Relaxed structures from a DFT study of acetic acid adsorbed on Si(111), with one H on each top Si atom

They can include metastable forms and reference structures, such as a clean host or a free molecule. Learned potentials proposed many of the starting structures, and made any amorphous part.

A slab (C2H22O2Si54), relaxed in r2SCAN+rVV10 with the first 27 atoms held:
80
Lattice="11.531 0 0 -5.7655 9.9862 0 0 0 31" pbc="T T F"
H 1.922 1.11 5
H 5.766 1.11 5
H 9.609 1.11 5
H 0 4.438 5
H 3.844 4.438 5
H 7.687 4.438 5
H -1.922 7.767 5
H 1.922 7.767 5
H 5.766 7.767 5
Si 1.922 1.11 6.496
Si 5.766 1.11 6.496
Si 9.609 1.11 6.496
Si 0 4.438 6.496
Si 3.844 4.438 6.496
Si 7.687 4.438 6.496
Si -1.922 7.767 6.496
Si 1.922 7.767 6.496
Si 5.766 7.767 6.496
Si 0 0 7.28
Si 3.844 0 7.28
Si 7.687 0 7.28
Si -1.922 3.329 7.28
Si 1.922 3.329 7.28
Si 5.766 3.329 7.28
Si -3.844 6.657 7.28
Si 0 6.657 7.28
Si 3.844 6.657 7.28
Si 0.001 0.001 9.629
Si 3.845 0.001 9.63
Si 7.688 0 9.629
Si -1.92 3.327 9.629
Si 1.922 3.328 9.632
Si 5.765 3.327 9.629
Si -3.843 6.66 9.623
Si 0.003 6.657 9.63
Si 3.842 6.658 9.63
Si 0.002 2.218 10.422
Si 3.844 2.219 10.423
Si 7.689 2.219 10.416
Si -1.923 5.549 10.405
Si 1.923 5.546 10.425
Si 5.768 5.549 10.405
Si -3.843 8.876 10.413
Si 0.001 8.877 10.417
Si 3.845 8.877 10.415
Si 0.005 2.215 12.775
Si 3.841 2.211 12.778
Si 7.689 2.218 12.767
Si 1.919 5.55 12.784
Si -1.924 5.551 12.751
Si 5.773 5.553 12.752
Si -3.842 8.881 12.762
Si 0 8.877 12.769
Si 3.845 8.878 12.766
Si 1.921 1.103 13.55
Si 5.769 1.109 13.535
Si 9.611 1.109 13.532
Si -0.012 4.438 13.523
Si 3.858 4.439 13.512
Si 7.69 4.439 13.52
Si -1.923 7.765 13.525
Si 1.925 7.773 13.534
Si 5.769 7.768 13.523
H 1.92 1.075 15.04
H 5.774 1.107 15.03
H 9.607 1.106 15.028
H 3.919 4.445 15.01
H 7.691 4.449 15.017
H -0.068 4.453 15.013
H -1.924 7.755 15.021
H 1.93 7.782 15.03
H 5.768 7.758 15.019
H 2.723 5.23 16.25
O 1.842 3.189 16.745
O 2.002 5.424 16.872
C 1.439 4.237 17.186
H -0.491 5.006 17.617
C 0.278 4.411 18.114
H -0.122 3.44 18.389
H 0.588 4.963 19.001

A slab (C2H22O2Si54), relaxed in r2SCAN+rVV10 with the first 27 atoms held:
80
Lattice="11.531 0 0 -5.7655 9.9862 0 0 0 31" pbc="T T F"
H 1.922 1.11 5
H 5.766 1.11 5
H 9.609 1.11 5
H 0 4.438 5
H 3.844 4.438 5
H 7.687 4.438 5
H -1.922 7.767 5
H 1.922 7.767 5
H 5.766 7.767 5
Si 1.922 1.11 6.496
Si 5.766 1.11 6.496
Si 9.609 1.11 6.496
Si 0 4.438 6.496
Si 3.844 4.438 6.496
Si 7.687 4.438 6.496
Si -1.922 7.767 6.496
Si 1.922 7.767 6.496
Si 5.766 7.767 6.496
Si 0 0 7.28
Si 3.844 0 7.28
Si 7.687 0 7.28
Si -1.922 3.329 7.28
Si 1.922 3.329 7.28
Si 5.766 3.329 7.28
Si -3.844 6.657 7.28
Si 0 6.657 7.28
Si 3.844 6.657 7.28
Si 0 -0.001 9.629
Si -1.922 3.328 9.628
Si 1.921 3.328 9.628
Si 5.767 3.332 9.631
Si 0 6.659 9.626
Si 3.848 6.656 9.632
Si 7.684 6.656 9.631
Si -1.922 9.984 9.628
Si 1.922 9.985 9.628
Si 0 2.218 10.415
Si 3.845 2.218 10.411
Si 7.688 2.217 10.414
Si -1.92 5.549 10.409
Si 1.922 5.549 10.409
Si 5.766 5.547 10.437
Si -3.843 8.876 10.416
Si 0.001 8.877 10.415
Si 3.844 8.876 10.416
Si 0 2.217 12.767
Si 3.844 2.212 12.76
Si 7.689 2.216 12.764
Si -1.919 5.551 12.756
Si 1.914 5.553 12.758
Si 5.77 5.554 12.8
Si -3.846 8.873 12.767
Si 0 8.875 12.767
Si 3.848 8.874 12.767
Si 1.923 1.107 13.527
Si 5.768 1.107 13.529
Si 9.609 1.107 13.528
Si -0.001 4.438 13.523
Si 3.832 4.435 13.51
Si 7.701 4.433 13.526
Si -1.922 7.766 13.528
Si 1.924 7.768 13.53
Si 5.766 7.776 13.553
H 1.928 1.112 15.023
H 5.763 1.107 15.024
H 9.608 1.11 15.024
H -0.001 4.443 15.02
H 3.768 4.43 15.008
H 7.758 4.419 15.017
H -1.921 7.759 15.024
H 1.922 7.761 15.025
H 5.768 7.806 15.043
H 4.94 3.687 16.262
O 5.853 5.706 16.797
O 5.664 3.47 16.874
C 6.244 4.644 17.213
H 8.149 3.811 17.644
C 7.402 4.434 18.137
H 7.833 5.391 18.41
H 7.073 3.897 19.028

A slab (C2H22O2Si54), relaxed in r2SCAN+rVV10 with the first 27 atoms held:
80
Lattice="11.531 0 0 -5.7655 9.9862 0 0 0 31" pbc="T T F"
H 1.922 1.11 5
H 5.766 1.11 5
H 9.609 1.11 5
H 0 4.438 5
H 3.844 4.438 5
H 7.687 4.438 5
H -1.922 7.767 5
H 1.922 7.767 5
H 5.766 7.767 5
Si 1.922 1.11 6.496
Si 5.766 1.11 6.496
Si 9.609 1.11 6.496
Si 0 4.438 6.496
Si 3.844 4.438 6.496
Si 7.687 4.438 6.496
Si -1.922 7.767 6.496
Si 1.922 7.767 6.496
Si 5.766 7.767 6.496
Si 0 0 7.28
Si 3.844 0 7.28
Si 7.687 0 7.28
Si -1.922 3.329 7.28
Si 1.922 3.329 7.28
Si 5.766 3.329 7.28
Si -3.844 6.657 7.28
Si 0 6.657 7.28
Si 3.844 6.657 7.28
Si 0.002 0 9.63
Si 3.842 0 9.63
Si 7.686 0.001 9.625
Si -1.921 3.328 9.629
Si 1.922 3.328 9.63
Si 5.765 3.329 9.629
Si -3.844 6.659 9.631
Si 0 6.657 9.629
Si 3.844 6.657 9.629
Si 0.001 2.219 10.418
Si 3.844 2.219 10.419
Si 7.688 2.219 10.412
Si -1.921 5.547 10.415
Si 1.922 5.547 10.416
Si 5.767 5.548 10.417
Si -3.843 8.876 10.425
Si 0.001 8.877 10.411
Si 3.842 8.878 10.408
Si 0.004 2.216 12.77
Si 3.843 2.216 12.772
Si 7.688 2.217 12.762
Si -1.92 5.549 12.766
Si 1.923 5.547 12.768
Si 5.766 5.547 12.769
Si -3.841 8.877 12.781
Si 0.001 8.878 12.76
Si 3.84 8.879 12.755
Si 1.923 1.109 13.544
Si 5.768 1.108 13.529
Si 9.61 1.109 13.526
Si 0.001 4.436 13.528
Si 3.845 4.436 13.531
Si 7.69 4.434 13.524
Si -1.914 7.767 13.53
Si 1.922 7.768 13.523
Si 5.758 7.769 13.52
H 1.923 1.114 15.038
H 5.773 1.105 15.025
H 9.606 1.103 15.022
H 0 4.44 15.025
H 3.847 4.443 15.028
H 7.689 4.42 15.019
H -1.888 7.772 15.023
H 1.926 7.772 15.02
H 5.724 7.79 15.014
H -2.261 5.508 16.64
H 5.939 6.644 16.877
O -3.839 8.092 16.971
O 6.692 6.088 17.129
C -3.761 6.906 17.177
C -2.511 6.147 17.491
H -1.697 6.841 17.676
H -2.667 5.493 18.349

A slab (C2H22O2Si54), relaxed in r2SCAN+rVV10 with the first 27 atoms held:
80
Lattice="11.531 0 0 -5.7655 9.9862 0 0 0 31" pbc="T T F"
H 1.922 1.11 5
H 5.766 1.11 5
H 9.609 1.11 5
H 0 4.438 5
H 3.844 4.438 5
H 7.687 4.438 5
H -1.922 7.767 5
H 1.922 7.767 5
H 5.766 7.767 5
Si 1.922 1.11 6.496
Si 5.766 1.11 6.496
Si 9.609 1.11 6.496
Si 0 4.438 6.496
Si 3.844 4.438 6.496
Si 7.687 4.438 6.496
Si -1.922 7.767 6.496
Si 1.922 7.767 6.496
Si 5.766 7.767 6.496
Si 0 0 7.28
Si 3.844 0 7.28
Si 7.687 0 7.28
Si -1.922 3.329 7.28
Si 1.922 3.329 7.28
Si 5.766 3.329 7.28
Si -3.844 6.657 7.28
Si 0 6.657 7.28
Si 3.844 6.657 7.28
Si -0.001 0 9.63
Si 3.843 0.001 9.629
Si -1.921 3.329 9.629
Si 1.922 3.329 9.629
Si 5.764 3.328 9.627
Si -3.843 6.658 9.629
Si 0 6.657 9.629
Si 3.843 6.66 9.63
Si 1.924 9.985 9.63
Si 0.001 2.219 10.416
Si 3.843 2.219 10.419
Si 7.686 2.22 10.41
Si -1.921 5.548 10.416
Si 1.922 5.547 10.415
Si 5.766 5.547 10.41
Si -3.843 8.877 10.416
Si 0 8.877 10.413
Si 3.845 8.877 10.426
Si 0.003 2.219 12.767
Si 3.84 2.218 12.771
Si 7.687 2.22 12.758
Si -1.92 5.548 12.768
Si 1.921 5.546 12.766
Si 5.766 5.545 12.758
Si -3.841 8.88 12.767
Si -0.001 8.877 12.763
Si 3.844 8.879 12.784
Si 1.92 1.108 13.541
Si 5.767 1.11 13.524
Si 9.609 1.119 13.529
Si 0.001 4.437 13.531
Si 3.845 4.439 13.527
Si 7.687 4.437 13.523
Si -1.921 7.767 13.529
Si 1.917 7.764 13.527
Si 5.772 7.762 13.523
H 1.919 1.107 15.034
H 5.775 1.108 15.021
H 9.602 1.15 15.021
H 0.003 4.439 15.026
H 3.85 4.448 15.024
H 7.682 4.435 15.02
H 5.803 7.744 15.018
H -1.918 7.768 15.025
H 1.9 7.753 15.022
H 2.022 9.708 16.631
H 4.696 7.429 16.912
O 5.048 9.672 17.004
O 3.831 7.794 17.15
C 3.985 9.138 17.195
C 2.69 9.829 17.486
H 8.635 0.9 17.659
H 2.197 9.373 18.345

A slab (C2H22O2Si54), relaxed in r2SCAN+rVV10 with the first 27 atoms held:
80
Lattice="11.531 0 0 -5.7655 9.9862 0 0 0 31" pbc="T T F"
H 1.922 1.11 5
H 5.766 1.11 5
H 9.609 1.11 5
H 0 4.438 5
H 3.844 4.438 5
H 7.687 4.438 5
H -1.922 7.767 5
H 1.922 7.767 5
H 5.766 7.767 5
Si 1.922 1.11 6.496
Si 5.766 1.11 6.496
Si 9.609 1.11 6.496
Si 0 4.438 6.496
Si 3.844 4.438 6.496
Si 7.687 4.438 6.496
Si -1.922 7.767 6.496
Si 1.922 7.767 6.496
Si 5.766 7.767 6.496
Si 0 0 7.28
Si 3.844 0 7.28
Si 7.687 0 7.28
Si -1.922 3.329 7.28
Si 1.922 3.329 7.28
Si 5.766 3.329 7.28
Si -3.844 6.657 7.28
Si 0 6.657 7.28
Si 3.844 6.657 7.28
Si 0 0 9.63
Si 3.844 0 9.629
Si 7.689 0 9.629
Si -1.921 3.328 9.63
Si 1.922 3.328 9.629
Si 5.768 3.329 9.63
Si -3.844 6.656 9.629
Si 0 6.657 9.625
Si 3.846 6.658 9.629
Si 0.001 2.218 10.419
Si 3.846 2.221 10.414
Si 7.688 2.218 10.421
Si -1.92 5.547 10.414
Si 1.923 5.548 10.408
Si 5.766 5.546 10.419
Si -3.843 8.876 10.415
Si 0.001 8.874 10.411
Si 3.845 8.876 10.418
Si 0 2.222 12.773
Si 3.846 2.228 12.767
Si 7.689 2.219 12.774
Si -1.917 5.546 12.764
Si 5.76 5.543 12.774
Si 1.912 5.554 12.756
Si -3.842 8.872 12.766
Si 0.003 8.868 12.76
Si 3.844 8.875 12.77
Si 1.925 1.106 13.521
Si 5.765 1.098 13.519
Si 9.612 1.107 13.534
Si 0.002 4.439 13.536
Si 7.693 4.442 13.527
Si 3.819 4.454 13.546
Si -1.919 7.764 13.527
Si 1.923 7.766 13.533
Si 5.767 7.766 13.531
H 1.927 1.096 15.02
H 5.758 1.072 15.017
H 9.612 1.106 15.03
H 0 4.446 15.03
H 7.714 4.449 15.023
H -1.917 7.766 15.023
H 1.915 7.766 15.027
H 5.773 7.778 15.026
O 3.694 4.523 15.196
H 5.423 3.435 15.496
H 3.642 2.152 16.081
C 4.585 3.841 16.087
H 5.615 5.629 16.646
O 3.908 2.809 16.736
C 5.079 4.81 17.126
H 4.226 5.213 17.672
H 5.745 4.303 17.823

A slab (H18Si54), relaxed in r2SCAN+rVV10 with the first 27 atoms held:
72
Lattice="11.531 0 0 -5.7655 9.9862 0 0 0 27" pbc="T T F"
H 1.922 1.11 5
H 5.766 1.11 5
H 9.609 1.11 5
H 0 4.438 5
H 3.844 4.438 5
H 7.687 4.438 5
H -1.922 7.767 5
H 1.922 7.767 5
H 5.766 7.767 5
Si 1.922 1.11 6.496
Si 5.766 1.11 6.496
Si 9.609 1.11 6.496
Si 0 4.438 6.496
Si 3.844 4.438 6.496
Si 7.687 4.438 6.496
Si -1.922 7.767 6.496
Si 1.922 7.767 6.496
Si 5.766 7.767 6.496
Si 0 0 7.28
Si 3.844 0 7.28
Si 7.687 0 7.28
Si -1.922 3.329 7.28
Si 1.922 3.329 7.28
Si 5.766 3.329 7.28
Si -3.844 6.657 7.28
Si 0 6.657 7.28
Si 3.844 6.657 7.28
Si 0 0 9.629
Si 3.844 -0.001 9.629
Si 7.688 0 9.629
Si -1.921 3.328 9.629
Si 1.922 3.329 9.629
Si 5.766 3.328 9.629
Si -3.843 6.658 9.628
Si 0.001 6.657 9.629
Si 3.844 6.657 9.629
Si 0.001 2.219 10.416
Si 3.844 2.218 10.416
Si 7.688 2.219 10.416
Si -1.921 5.548 10.415
Si 1.923 5.547 10.417
Si 5.767 5.548 10.415
Si -3.843 8.876 10.416
Si 0.001 8.876 10.416
Si 3.845 8.876 10.416
Si 0.001 2.219 12.767
Si 3.845 2.219 12.767
Si 7.688 2.219 12.767
Si -1.921 5.547 12.766
Si 1.923 5.547 12.768
Si 5.767 5.547 12.766
Si -3.843 8.876 12.767
Si 0.001 8.876 12.767
Si 3.845 8.876 12.767
Si 1.923 1.109 13.529
Si 5.767 1.109 13.529
Si 9.611 1.109 13.529
Si 0.001 4.437 13.529
Si 3.845 4.438 13.529
Si 7.689 4.438 13.529
Si -1.921 7.766 13.529
Si 1.923 7.766 13.529
Si 5.767 7.766 13.529
H 1.924 1.11 15.025
H 5.767 1.108 15.025
H 9.611 1.108 15.024
H 0.003 4.436 15.025
H 3.844 4.436 15.024
H 7.689 4.437 15.025
H -1.92 7.766 15.025
H 1.923 7.766 15.025
H 5.767 7.766 15.024
